Relaxed structures: P6322 Ni3N(0001) on I4/mmm Sr2TiO4(001)

5 cells of Ni3N(0001) on 6 of Sr2TiO4(001), with [1-100] along [010]; the film is strained by +1.9% and −1.9% in the plane and +0.3% along its normal. The learned potential PET-MAD placed the film on the substrate, for up to three pairs of terminations. DFT then relaxed up to 6 Å on each side of the interface, with the rest of the substrate held and the rest of the film rigid, and the same atoms of each slab alone.

The interface (30 N, 90 Ni, 72 O, 36 Sr and 18 Ti atoms), relaxed in r2SCAN+rVV10:
246
Lattice="-7.7626 0 0 -3.8813 -11.6439 0 0 0 43.2" pbc="T T F"
O -7.769 -7.764 6.526
O -3.888 -7.764 6.526
O -7.769 -3.882 6.526
O -3.888 -3.882 6.526
O -3.888 -0.001 6.526
O -0.007 -0.001 6.526
Sr -9.698 -9.698 6.693
Sr -5.817 -9.698 6.693
Sr -9.698 -5.816 6.693
Sr -5.817 -5.816 6.693
Sr -5.817 -1.935 6.693
Sr -1.936 -1.935 6.693
Ti -11.642 -11.64 8.466
Ti -7.76 -11.64 8.466
O -7.766 -9.702 8.478
O -3.884 -9.702 8.478
O -9.707 -7.761 8.48
Ti -7.76 -7.759 8.466
O -5.825 -7.761 8.48
Ti -3.879 -7.759 8.466
O -7.766 -5.821 8.478
O -3.884 -5.821 8.478
Ti -7.76 -3.877 8.466
O -5.825 -3.88 8.48
Ti -3.879 -3.877 8.466
O -1.944 -3.88 8.48
O -7.766 -1.94 8.478
O -3.884 -1.94 8.478
O -5.825 0.001 8.48
O -1.944 0.001 8.48
Sr -9.702 -9.7 10.325
Sr -5.82 -9.7 10.325
Sr -5.82 -5.819 10.325
Sr -1.939 -5.819 10.325
Sr -5.82 -1.938 10.325
Sr -1.939 -1.938 10.325
O -7.768 -7.762 10.479
O -3.886 -7.762 10.479
O -7.768 -3.881 10.479
O -3.886 -3.881 10.479
O -3.886 0.001 10.479
O -0.005 0.001 10.479
O -9.703 -9.703 12.792
O -5.822 -9.703 12.792
O -5.822 -5.822 12.792
O -1.941 -5.822 12.792
O -5.822 -1.941 12.792
O -1.941 -1.941 12.792
Sr -7.763 -7.763 12.951
Sr -3.881 -7.763 12.951
Sr -7.763 -3.881 12.951
Sr -3.881 -3.881 12.951
Sr -3.881 0 12.951
Sr 0 0 12.951
Ti -9.703 -9.703 14.782
O -7.763 -9.703 14.782
Ti -5.822 -9.703 14.782
O -3.881 -9.703 14.782
O -9.703 -7.763 14.782
O -5.822 -7.763 14.782
O -7.763 -5.822 14.782
Ti -5.822 -5.822 14.782
O -3.881 -5.822 14.782
Ti -1.941 -5.822 14.782
O -5.822 -3.881 14.782
O -1.941 -3.881 14.782
O -7.763 -1.941 14.782
Ti -5.822 -1.941 14.782
O -3.881 -1.941 14.782
Ti -1.941 -1.941 14.782
O -5.822 0 14.782
O -1.941 0 14.782
Sr -7.763 -7.763 16.613
Sr -3.881 -7.763 16.613
Sr -7.763 -3.881 16.613
Sr -3.881 -3.881 16.613
Sr -3.881 0 16.613
Sr 0 0 16.613
O -9.703 -9.703 16.772
O -5.822 -9.703 16.772
O -5.822 -5.822 16.772
O -1.941 -5.822 16.772
O -5.822 -1.941 16.772
O -1.941 -1.941 16.772
O -11.615 -11.605 19.071
O -7.792 -11.608 19.073
O -7.782 -7.77 19.098
O -3.859 -7.768 19.1
O -7.787 -3.91 19.059
O -3.854 -3.907 19.062
Sr -9.704 -9.689 19.246
Sr -5.819 -9.689 19.232
Sr -9.703 -5.842 19.243
Sr -5.82 -5.841 19.23
Sr -1.94 -1.957 19.213
Sr -5.821 -1.926 19.212
O -5.82 -7.766 21.026
Ti -7.753 -3.878 21.026
O -5.819 -3.882 20.981
Ti -3.889 -3.878 21.031
O -7.76 -1.939 20.953
O -3.88 -1.937 20.96
Ti -3.871 -0.01 21.04
O -1.941 -0.003 20.985
Ti -0.008 -0.012 21.044
O -9.702 -11.627 21.094
O -7.763 -9.714 21.105
O -3.876 -9.714 21.108
O -9.702 -7.765 21.125
Ti -7.753 -7.765 21.096
Ti -3.887 -7.766 21.101
O -7.764 -5.814 21.081
O -3.875 -5.813 21.086
O -1.94 -3.895 21.071
Sr -5.818 -9.793 22.821
Sr -5.817 -5.785 22.819
Sr -1.941 -2.015 22.795
Sr -5.818 -1.876 22.775
Sr -9.695 -9.701 22.886
Sr -9.698 -5.813 22.887
O -7.69 -3.745 23.009
O -3.952 -3.741 23.023
O -0.101 -0.149 23.049
O -7.692 -7.74 23.058
O -3.952 -7.741 23.062
O -3.788 -0.137 23.06
Ni -7.12 -7.859 24.936
Ni -7.152 -3.562 24.883
Ni -4.499 -3.522 24.914
Ni -4.527 -7.829 24.952
Ni -3.27 -0.551 24.985
Ni -0.643 -0.526 24.989
Ni -5.789 -10.069 25.537
Ni -11.053 -10.027 25.509
Ni -8.323 -10.005 25.526
Ni -8.317 -5.56 25.512
Ni -3.315 -5.567 25.502
Ni -1.899 -3.327 25.47
Ni -5.838 -0.913 25.527
Ni -9.701 -7.916 25.554
Ni -5.805 -5.606 25.562
N -1.94 -1.54 25.92
N -5.846 -3.85 26.139
N -9.688 -10.914 26.244
N -5.834 -8.376 26.163
N -9.696 -6.304 26.343
Ni -3.247 -2.269 27.213
Ni -8.339 -2.205 27.156
Ni -1.952 -0.053 27.235
Ni -5.796 -2.394 27.327
Ni -11.051 -11.59 27.415
Ni -7.084 -9.232 27.445
Ni -4.52 -9.199 27.414
Ni -5.785 -6.995 27.406
Ni -1.881 -4.67 27.435
Ni -7.119 -4.581 27.412
Ni -4.511 -4.555 27.382
Ni -4.498 -0.035 27.403
Ni -9.649 -9.345 27.499
Ni -8.367 -7.05 27.473
Ni -3.273 -6.955 27.497
N -7.046 -10.858 28.382
N -7.082 -6.157 28.446
N -3.186 -3.778 28.375
N -7.1 -1.544 28.37
N -3.195 -8.529 28.486
Ni -1.881 -3.042 29.445
Ni -3.211 -0.767 29.443
Ni -11.02 -10.102 29.498
Ni -8.354 -10.072 29.501
Ni -5.77 -10.08 29.487
Ni -9.645 -7.747 29.542
Ni -7.098 -7.729 29.504
Ni -4.497 -7.691 29.529
Ni -8.375 -5.356 29.508
Ni -5.758 -5.391 29.485
Ni -3.222 -5.365 29.481
Ni -7.108 -3.068 29.459
Ni -4.499 -3.029 29.467
Ni -5.798 -0.754 29.477
Ni -0.63 -0.745 29.455
N -9.679 -10.836 30.537
N -5.798 -8.507 30.537
N -9.679 -6.178 30.537
N -5.798 -3.85 30.537
N -1.917 -1.521 30.537
Ni -10.988 -11.599 31.612
Ni -8.372 -11.631 31.595
Ni -5.771 -11.606 31.585
Ni -9.653 -9.277 31.585
Ni -7.107 -9.271 31.612
Ni -4.491 -9.302 31.595
Ni -8.372 -6.973 31.595
Ni -5.771 -6.949 31.585
Ni -3.226 -6.942 31.612
Ni -7.107 -4.613 31.612
Ni -4.491 -4.644 31.595
Ni -1.89 -4.62 31.585
Ni -8.372 -2.316 31.595
Ni -5.771 -2.291 31.585
Ni -3.226 -2.284 31.612
N -7.075 -10.829 32.653
N -3.194 -8.501 32.653
N -7.075 -6.172 32.653
N -3.194 -3.843 32.653
N -7.075 -1.514 32.653
Ni -10.983 -10.073 33.68
Ni -5.759 -10.052 33.709
Ni -8.39 -10.032 33.692
Ni -9.64 -7.723 33.709
Ni -7.102 -7.744 33.68
Ni -4.509 -7.703 33.692
Ni -8.39 -5.374 33.692
Ni -5.759 -5.394 33.709
Ni -3.221 -5.416 33.68
Ni -7.102 -3.087 33.68
Ni -1.877 -3.065 33.709
Ni -4.509 -3.045 33.692
Ni -3.221 -0.758 33.68
Ni -5.759 -0.737 33.709
Ni -0.628 -0.716 33.692
N -9.679 -10.833 34.785
N -5.798 -8.504 34.785
N -9.679 -6.176 34.785
N -5.798 -3.847 34.785
N -1.917 -1.518 34.785
Ni -11.005 -11.617 35.829
Ni -8.343 -11.615 35.829
Ni -5.8 -11.583 35.809
Ni -9.681 -9.255 35.809
Ni -7.124 -9.289 35.829
Ni -4.462 -9.287 35.829
Ni -8.343 -6.958 35.829
Ni -3.243 -6.96 35.829
Ni -5.8 -6.926 35.809
Ni -7.124 -4.631 35.829
Ni -4.462 -4.629 35.829
Ni -1.918 -4.597 35.809
Ni -8.343 -2.3 35.829
Ni -5.799 -2.268 35.809
Ni -3.243 -2.302 35.829
N -7.07 -10.795 36.713
N -3.188 -8.466 36.713
N -7.07 -6.137 36.713
N -3.188 -3.808 36.713
N -7.07 -1.48 36.713

The strained slab of P6322 Ni3N(0001) alone (30 N and 90 Ni atoms), relaxed in r2SCAN+rVV10:
120
Lattice="-7.7626 0 0 -3.8813 -11.6439 0 0 0 25.6" pbc="T T F"
Ni -5.796 -10.164 7.14
Ni -11.049 -10.045 7.136
Ni -8.325 -10.009 7.136
Ni -9.677 -7.835 7.14
Ni -7.168 -7.717 7.136
Ni -4.443 -7.681 7.135
Ni -5.796 -5.507 7.14
Ni -8.324 -5.352 7.135
Ni -3.287 -5.388 7.135
Ni -1.914 -3.178 7.14
Ni -7.168 -3.059 7.136
Ni -4.443 -3.023 7.136
Ni -5.796 -0.849 7.14
Ni -3.287 -0.73 7.136
Ni -0.562 -0.694 7.136
N -9.677 -10.874 7.902
N -5.795 -8.545 7.902
N -9.677 -6.216 7.902
N -5.796 -3.888 7.902
N -1.914 -1.559 7.902
Ni -8.4 -11.637 9.148
Ni -5.768 -11.625 9.139
Ni -9.649 -9.296 9.139
Ni -4.519 -9.308 9.149
Ni -8.4 -6.98 9.148
Ni -5.768 -6.967 9.139
Ni -4.518 -4.651 9.149
Ni -1.887 -4.638 9.139
Ni -8.4 -2.322 9.148
Ni -5.768 -2.31 9.139
Ni -10.974 -11.599 9.159
Ni -7.093 -9.271 9.16
Ni -3.212 -6.942 9.159
Ni -7.093 -4.613 9.16
Ni -3.211 -2.284 9.159
N -7.079 -10.844 10.168
N -3.198 -8.515 10.168
N -7.079 -6.186 10.168
N -3.197 -3.857 10.168
N -7.079 -1.529 10.168
Ni -10.986 -10.075 11.229
Ni -8.386 -10.043 11.241
Ni -7.105 -7.747 11.228
Ni -4.504 -7.715 11.241
Ni -8.386 -5.386 11.241
Ni -3.223 -5.418 11.228
Ni -7.105 -3.089 11.228
Ni -4.504 -3.057 11.241
Ni -3.223 -0.76 11.228
Ni -0.623 -0.728 11.241
Ni -5.776 -10.069 11.26
Ni -9.657 -7.741 11.26
Ni -5.776 -5.412 11.26
Ni -1.895 -3.083 11.26
Ni -5.776 -0.754 11.26
N -9.682 -10.843 12.294
N -5.8 -8.514 12.294
N -9.682 -6.186 12.294
N -5.8 -3.857 12.294
N -1.919 -1.528 12.294
Ni -5.774 -11.613 13.343
Ni -9.655 -9.284 13.343
Ni -5.774 -6.956 13.343
Ni -1.892 -4.627 13.343
Ni -5.774 -2.298 13.343
Ni -10.991 -11.607 13.369
Ni -8.374 -11.638 13.352
Ni -7.109 -9.278 13.369
Ni -4.493 -9.309 13.352
Ni -8.374 -6.98 13.352
Ni -3.228 -6.949 13.369
Ni -4.493 -4.652 13.352
Ni -7.109 -4.62 13.369
Ni -8.374 -2.323 13.352
Ni -3.228 -2.291 13.369
N -7.077 -10.836 14.41
N -3.196 -8.508 14.41
N -7.077 -6.179 14.41
N -3.196 -3.85 14.41
N -7.077 -1.521 14.41
Ni -10.986 -10.08 15.438
Ni -8.393 -10.039 15.45
Ni -7.104 -7.751 15.438
Ni -4.511 -7.71 15.45
Ni -8.393 -5.381 15.45
Ni -3.223 -5.423 15.438
Ni -7.104 -3.094 15.438
Ni -4.511 -3.052 15.45
Ni -3.223 -0.765 15.438
Ni -0.63 -0.724 15.45
Ni -5.761 -10.059 15.467
Ni -9.642 -7.73 15.467
Ni -5.761 -5.401 15.467
Ni -1.879 -3.073 15.467
Ni -5.761 -0.744 15.467
N -9.681 -10.84 16.543
N -5.8 -8.511 16.543
N -9.681 -6.183 16.543
N -5.8 -3.854 16.543
N -1.919 -1.525 16.543
Ni -11.008 -11.624 17.587
Ni -8.345 -11.623 17.586
Ni -5.802 -11.591 17.566
Ni -9.683 -9.262 17.566
Ni -7.126 -9.296 17.587
Ni -4.464 -9.294 17.586
Ni -8.345 -6.965 17.586
Ni -3.245 -6.967 17.587
Ni -5.802 -6.933 17.566
Ni -7.126 -4.638 17.587
Ni -4.464 -4.636 17.586
Ni -1.92 -4.604 17.566
Ni -8.345 -2.307 17.586
Ni -5.802 -2.275 17.566
Ni -3.245 -2.309 17.587
N -7.072 -10.802 18.471
N -3.191 -8.473 18.471
N -7.072 -6.144 18.471
N -3.19 -3.816 18.471
N -7.072 -1.487 18.471

The interface (30 N, 90 Ni, 72 O, 36 Sr and 18 Ti atoms), relaxed in r2SCAN+rVV10:
246
Lattice="-7.7626 0 0 -3.8813 -11.6439 0 0 0 43.2" pbc="T T F"
O -7.769 -7.764 6.503
O -3.888 -7.764 6.503
O -7.769 -3.882 6.503
O -3.888 -3.882 6.503
O -3.888 -0.001 6.503
O -0.007 -0.001 6.503
Sr -9.698 -9.698 6.669
Sr -5.817 -9.698 6.669
Sr -9.698 -5.816 6.669
Sr -5.817 -5.816 6.669
Sr -5.817 -1.935 6.669
Sr -1.936 -1.935 6.669
Ti -11.642 -11.64 8.443
Ti -7.76 -11.64 8.443
Ti -7.76 -7.759 8.443
Ti -3.879 -7.759 8.443
Ti -7.76 -3.877 8.443
Ti -3.879 -3.877 8.443
O -7.766 -9.702 8.455
O -3.884 -9.702 8.455
O -9.707 -7.761 8.457
O -5.825 -7.761 8.457
O -7.766 -5.821 8.455
O -3.884 -5.821 8.455
O -5.825 -3.88 8.457
O -1.944 -3.88 8.457
O -7.766 -1.94 8.455
O -3.884 -1.94 8.455
O -5.825 0.001 8.457
O -1.944 0.001 8.457
Sr -9.702 -9.7 10.301
Sr -5.82 -9.7 10.301
Sr -5.82 -5.819 10.301
Sr -1.939 -5.819 10.301
Sr -5.82 -1.938 10.301
Sr -1.939 -1.938 10.301
O -7.768 -7.762 10.456
O -3.886 -7.762 10.456
O -7.768 -3.881 10.456
O -3.886 -3.881 10.456
O -3.886 0.001 10.456
O -0.005 0.001 10.456
O -9.703 -9.703 12.769
O -5.822 -9.703 12.769
O -5.822 -5.822 12.769
O -1.941 -5.822 12.769
O -5.822 -1.941 12.769
O -1.941 -1.941 12.769
Sr -7.763 -7.763 12.928
Sr -3.881 -7.763 12.928
Sr -7.763 -3.881 12.928
Sr -3.881 -3.881 12.928
Sr -3.881 0 12.928
Sr 0 0 12.928
Ti -9.703 -9.703 14.759
O -7.763 -9.703 14.759
Ti -5.822 -9.703 14.759
O -3.881 -9.703 14.759
O -9.703 -7.763 14.759
O -5.822 -7.763 14.759
O -7.763 -5.822 14.759
Ti -5.822 -5.822 14.759
O -3.881 -5.822 14.759
Ti -1.941 -5.822 14.759
O -5.822 -3.881 14.759
O -1.941 -3.881 14.759
O -7.763 -1.941 14.759
Ti -5.822 -1.941 14.759
O -3.881 -1.941 14.759
Ti -1.941 -1.941 14.759
O -5.822 0 14.759
O -1.941 0 14.759
Sr -7.763 -7.763 16.589
Sr -3.881 -7.763 16.589
Sr -7.763 -3.881 16.589
Sr -3.881 -3.881 16.589
Sr -3.881 0 16.589
Sr 0 0 16.589
O -9.703 -9.703 16.748
O -5.822 -9.703 16.748
O -5.822 -5.822 16.748
O -1.941 -5.822 16.748
O -5.822 -1.941 16.748
O -1.941 -1.941 16.748
O -7.752 0.001 19.048
O -3.895 -0.001 19.047
O -7.765 -7.76 19.053
O -3.881 -7.76 19.051
O -7.753 -3.885 19.053
O -3.894 -3.883 19.051
Sr -9.706 -9.699 19.216
Sr -5.824 -9.697 19.213
Sr -9.705 -5.831 19.214
Sr -5.825 -5.829 19.217
Sr -5.826 -1.939 19.214
Sr -1.942 -1.939 19.209
O -7.773 -9.706 21.047
O -3.876 -9.703 21.049
O -1.943 -3.882 21.028
O -7.755 -1.941 21.043
O -3.894 -1.942 21.038
O -1.943 -0.001 21.022
O -9.705 -7.755 21.055
Ti -7.766 -7.765 21.076
O -5.824 -7.77 21.051
Ti -3.886 -7.762 21.076
O -7.756 -5.822 21.058
O -3.892 -5.82 21.051
Ti -7.762 -3.882 21.061
O -5.824 -3.882 21.074
Ti -3.889 -3.881 21.057
O -5.824 -0.001 21.071
Ti -3.889 -0.001 21.058
Ti 0 0.001 21.062
Sr -1.944 -1.94 22.832
Sr -9.709 -9.707 22.898
Sr -5.828 -9.717 22.855
Sr -5.829 -5.819 22.899
Sr -1.946 -5.807 22.857
Sr -5.83 -1.944 22.91
O -3.911 -11.642 22.99
O -7.763 -7.775 23.002
O -3.882 -7.755 22.998
O -7.791 -3.873 22.998
O -3.855 -3.87 22.994
O -3.853 -0.009 22.99
N -5.779 -4.232 25.343
N -9.665 -11.204 25.357
N -5.776 -8.893 25.392
N -9.659 -6.538 25.414
N -1.892 -1.889 25.428
Ni -10.94 -10.383 26.241
Ni -7.081 -8.05 26.191
Ni -4.489 -8.059 26.222
Ni -7.065 -3.405 26.198
Ni -4.502 -3.413 26.219
Ni -3.193 -1.05 26.238
Ni -8.384 -10.404 26.252
Ni -5.821 -10.389 26.285
Ni -9.698 -8.058 26.266
Ni -8.367 -5.74 26.275
Ni -5.816 -5.711 26.272
Ni -3.182 -5.71 26.265
Ni -1.937 -3.413 26.27
Ni -5.811 -1.053 26.263
Ni -0.598 -1.073 26.26
N -4.486 -11.162 27.306
N -8.371 -8.842 27.287
N -4.499 -6.511 27.296
N -8.362 -4.176 27.297
N -4.499 -1.859 27.286
Ni -4.454 -9.603 28.346
Ni -8.341 -7.289 28.346
Ni -8.338 -2.623 28.344
Ni -4.46 -0.302 28.35
Ni -7.093 -9.651 28.365
Ni -9.686 -9.604 28.375
Ni -5.816 -7.279 28.361
Ni -3.211 -7.326 28.364
Ni -7.089 -4.993 28.375
Ni -4.458 -4.951 28.35
Ni -1.921 -4.942 28.381
Ni -3.212 -2.668 28.357
Ni -5.812 -2.623 28.362
Ni -7.088 -0.339 28.376
Ni -1.927 -0.287 28.376
N -9.658 -11.17 29.409
N -5.781 -8.84 29.403
N -9.662 -6.514 29.405
N -5.778 -4.181 29.408
N -1.901 -1.857 29.403
Ni -5.804 -10.398 30.448
Ni -9.687 -8.071 30.45
Ni -5.805 -5.742 30.449
Ni -1.924 -3.412 30.449
Ni -10.961 -10.375 30.463
Ni -8.354 -10.403 30.479
Ni -4.477 -8.072 30.476
Ni -7.082 -8.047 30.461
Ni -8.357 -5.747 30.479
Ni -3.199 -5.719 30.462
Ni -7.081 -3.388 30.462
Ni -4.473 -3.414 30.476
Ni -5.806 -1.086 30.45
Ni -3.2 -1.062 30.462
Ni -0.597 -1.088 30.478
N -4.502 -11.173 31.52
N -8.384 -8.844 31.52
N -4.502 -6.515 31.52
N -8.384 -4.186 31.52
N -4.502 -1.857 31.52
Ni -9.693 -9.609 32.584
Ni -7.082 -9.647 32.571
Ni -4.469 -9.612 32.556
Ni -8.35 -7.283 32.556
Ni -5.812 -7.281 32.584
Ni -3.201 -7.318 32.571
Ni -7.083 -4.989 32.571
Ni -4.469 -4.955 32.556
Ni -1.93 -4.952 32.584
Ni -3.201 -2.66 32.571
Ni -8.35 -2.626 32.556
Ni -5.812 -2.623 32.584
Ni -7.082 -0.332 32.571
Ni -4.469 -0.297 32.556
Ni -1.93 -0.294 32.584
N -9.661 -11.171 33.624
N -5.779 -8.842 33.624
N -9.661 -6.514 33.624
N -5.779 -4.185 33.624
N -1.898 -1.856 33.624
Ni -5.799 -10.407 34.646
Ni -9.68 -8.078 34.646
Ni -5.799 -5.749 34.646
Ni -1.918 -3.421 34.646
Ni -5.799 -1.092 34.646
Ni -10.972 -10.386 34.662
Ni -8.358 -10.39 34.675
Ni -7.09 -8.057 34.662
Ni -4.477 -8.061 34.675
Ni -8.358 -5.732 34.675
Ni -3.209 -5.728 34.662
Ni -7.09 -3.399 34.662
Ni -4.477 -3.404 34.675
Ni -3.209 -1.071 34.662
Ni -0.595 -1.075 34.675
N -4.503 -11.15 35.855
N -8.385 -8.821 35.855
N -4.503 -6.492 35.855
N -8.385 -4.164 35.855
N -4.503 -1.835 35.855
Ni -7.034 -9.675 36.681
Ni -9.747 -9.64 36.686
Ni -4.493 -9.535 36.664
Ni -5.865 -7.311 36.686
Ni -3.153 -7.346 36.681
Ni -8.374 -7.206 36.664
Ni -7.034 -5.017 36.681
Ni -1.984 -4.982 36.686
Ni -4.493 -4.877 36.664
Ni -5.865 -2.654 36.686
Ni -3.153 -2.688 36.681
Ni -8.374 -2.549 36.664
Ni -7.034 -0.359 36.681
Ni -1.984 -0.325 36.686
Ni -4.493 -0.22 36.664

The strained slab of P6322 Ni3N(0001) alone (30 N and 90 Ni atoms), relaxed in r2SCAN+rVV10:
120
Lattice="-7.7626 0 0 -3.8813 -11.6439 0 0 0 25.6" pbc="T T F"
N -9.647 -11.193 7.168
N -5.766 -8.864 7.168
N -9.647 -6.536 7.168
N -5.766 -4.207 7.168
N -1.885 -1.878 7.168
Ni -10.928 -10.386 8.024
Ni -8.371 -10.402 8.04
Ni -5.803 -10.372 8.027
Ni -7.047 -8.057 8.024
Ni -4.49 -8.073 8.04
Ni -9.684 -8.043 8.027
Ni -8.371 -5.744 8.04
Ni -5.803 -5.714 8.027
Ni -3.166 -5.729 8.024
Ni -7.047 -3.4 8.024
Ni -4.49 -3.415 8.04
Ni -1.921 -3.385 8.027
Ni -5.803 -1.056 8.027
Ni -3.166 -1.071 8.024
Ni -0.608 -1.086 8.04
N -4.49 -11.165 9.073
N -8.371 -8.837 9.073
N -4.49 -6.508 9.073
N -8.371 -4.179 9.073
N -4.49 -1.85 9.073
Ni -7.084 -9.651 10.146
Ni -4.455 -9.613 10.131
Ni -8.336 -7.284 10.131
Ni -3.203 -7.322 10.146
Ni -7.084 -4.993 10.146
Ni -4.455 -4.955 10.131
Ni -3.203 -2.664 10.146
Ni -8.336 -2.627 10.131
Ni -7.084 -0.336 10.146
Ni -4.455 -0.298 10.131
Ni -9.687 -9.595 10.155
Ni -5.805 -7.267 10.155
Ni -1.924 -4.938 10.155
Ni -5.805 -2.609 10.155
Ni -1.924 -0.28 10.155
N -9.656 -11.165 11.186
N -5.774 -8.836 11.186
N -9.656 -6.507 11.186
N -5.774 -4.178 11.186
N -1.893 -1.849 11.186
Ni -10.956 -10.371 12.244
Ni -5.801 -10.393 12.232
Ni -9.682 -8.065 12.232
Ni -7.075 -8.042 12.244
Ni -5.801 -5.736 12.232
Ni -3.194 -5.713 12.244
Ni -7.075 -3.385 12.244
Ni -1.919 -3.407 12.232
Ni -5.801 -1.078 12.232
Ni -3.194 -1.056 12.244
Ni -8.35 -10.397 12.258
Ni -4.469 -8.068 12.258
Ni -8.35 -5.74 12.258
Ni -4.469 -3.411 12.258
Ni -0.588 -1.082 12.258
N -4.496 -11.167 13.302
N -8.377 -8.838 13.302
N -4.496 -6.509 13.302
N -8.377 -4.181 13.302
N -4.496 -1.852 13.302
Ni -4.463 -9.606 14.337
Ni -8.344 -7.278 14.337
Ni -4.463 -4.949 14.337
Ni -8.344 -2.62 14.337
Ni -4.463 -0.291 14.337
Ni -9.687 -9.604 14.366
Ni -7.077 -9.641 14.352
Ni -5.806 -7.275 14.366
Ni -3.195 -7.313 14.352
Ni -7.077 -4.984 14.352
Ni -1.924 -4.946 14.366
Ni -3.195 -2.655 14.352
Ni -5.806 -2.618 14.366
Ni -7.077 -0.326 14.352
Ni -1.924 -0.289 14.366
N -9.655 -11.165 15.406
N -5.773 -8.837 15.406
N -9.655 -6.508 15.406
N -5.773 -4.179 15.406
N -1.892 -1.85 15.406
Ni -10.966 -10.38 16.443
Ni -5.793 -10.401 16.427
Ni -9.674 -8.073 16.427
Ni -7.084 -8.051 16.443
Ni -5.793 -5.744 16.427
Ni -3.203 -5.723 16.443
Ni -7.084 -3.394 16.443
Ni -1.912 -3.415 16.427
Ni -5.793 -1.086 16.427
Ni -3.203 -1.065 16.443
Ni -8.352 -10.384 16.456
Ni -4.471 -8.056 16.456
Ni -8.352 -5.727 16.456
Ni -4.471 -3.398 16.456
Ni -0.589 -1.069 16.456
N -4.497 -11.144 17.636
N -8.379 -8.816 17.636
N -4.497 -6.487 17.636
N -8.379 -4.158 17.636
N -4.497 -1.829 17.636
Ni -4.487 -9.529 18.445
Ni -8.368 -7.201 18.445
Ni -4.487 -4.872 18.445
Ni -8.368 -2.543 18.445
Ni -4.487 -0.214 18.445
Ni -7.028 -9.669 18.462
Ni -9.741 -9.634 18.468
Ni -5.86 -7.306 18.468
Ni -3.147 -7.34 18.462
Ni -7.028 -5.011 18.462
Ni -1.978 -4.977 18.468
Ni -3.147 -2.683 18.462
Ni -5.86 -2.648 18.468
Ni -7.028 -0.354 18.462
Ni -1.978 -0.319 18.468
